Crystal record: Sc2Al2GeO8 (C2/m)

Sc2Al2GeO8 was built from Al4GeO8 (C2/m; itself a constructed crystal) by replacing 50% of the Al by Sc in an ordered pattern.

We optimised the atoms and lattice with plane-wave r2SCAN in our DFT code, keeping the symmetry. We then ran the hybrid HSE06 (our DFT code) on the result. For comparison we relaxed it with PBEsol (our DFT code).

Computing times, on virtual CPUs of a shared AMD EPYC server
Method | k-points | One run
r2SCAN (our DFT code) | 9×9×9 | 2.5 min on 1 CPU
PBEsol (our DFT code) | 9×9×9 | 1.7 min on 1 CPU
r2SCAN+D3(BJ) (our DFT code) | 9×9×9 | 1.7 min on 1 CPU
TASK (VASP) | 9×9×9 | not given
HSE06 (our DFT code) | 5×5×5 | 85 s on 2 CPUs
DD-RSH-CAM (our DFT code) | 5×5×5 | 92 s on 2 CPUs
HSE06+BSE (VASP) | 7×7×7 | not given
One run is the wall time to compute the 13-atom cell from scratch, at fixed geometry with those k-points, plus any analysis of its bands, orbitals and charges, which differs between methods. One run of DD-RSH-CAM (our DFT code) leaves out the run for its permittivity. The time of a method with +BSE in its name includes its semilocal bands and screening, but not the run whose gap it borrows.

The crystal is monoclinic (C2/m). Its primitive cell in extended XYZ format, in Å:
13
Lattice="0 -2.9508 0 -5.6204 1.4754 0.1222 -0.5017 1.4754 -8.2104" pbc="T T T"
O -2.586 -1.475 -2.319
O -3.536 1.475 -5.769
O -0.408 -1.475 -6.267
O -5.714 1.475 -1.822
O -4.852 0 -3.866
O -1.27 0 -4.222
O -1.72 0 -8.011
O -4.402 0 -0.077
Al -0.95 -1.475 -3.07
Al -5.172 1.475 -5.018
Sc -2.29 0 -6.036
Sc -3.832 0 -2.052
Ge 0 0 0

Property | Method and value
Band gap (eV) | r2SCAN gives 4.23, HSE06 gives 5.37, PBEsol gives 3.54
Formation energy (eV/atom) | r2SCAN gives −3.050, PBEsol gives −2.882
Volume per atom (Å³) | r2SCAN gives 10.49, PBEsol gives 10.50
Mean static permittivity | r2SCAN gives 12.8, PBEsol gives 13.1
Bulk modulus (GPa) | PBEsol gives 155

In r2SCAN the gap is indirect; the valence edge is mainly O p. The hybrid DD-RSH-CAM in our DFT code disagrees on the band gap, giving 7.12 eV. Excitons were added by the Bethe-Salpeter equation (HSE06+BSE, in VASP), on PBEsol bands moved rigidly to the gap of HSE06. In tests, such excitons' binding energies lay up to 35% above those of published calculations. The ions are held still. In a polar crystal their screening weakens the real binding, at times severalfold if it is well under 1 eV. The equation's k-mesh and limited bands can put its refractive index 5% off, or 10% near the absorption edge. HSE06's gap is often 1 to 3 eV too narrow in a wide-gap crystal, and about 1 eV in a thin film, which puts the excitons too low by as much, and an index up to 15% too high. In HSE06+BSE, the lowest direct exciton's binding energy is 0.79 eV, the lowest bright exciton's energy is 5.08 eV and the mean refractive index at 589 nm is 1.97. The binding energy counts from the smallest direct gap, and that exciton is dark or weak.

At 0 K, r2SCAN finds no imaginary vibration at the zone centre.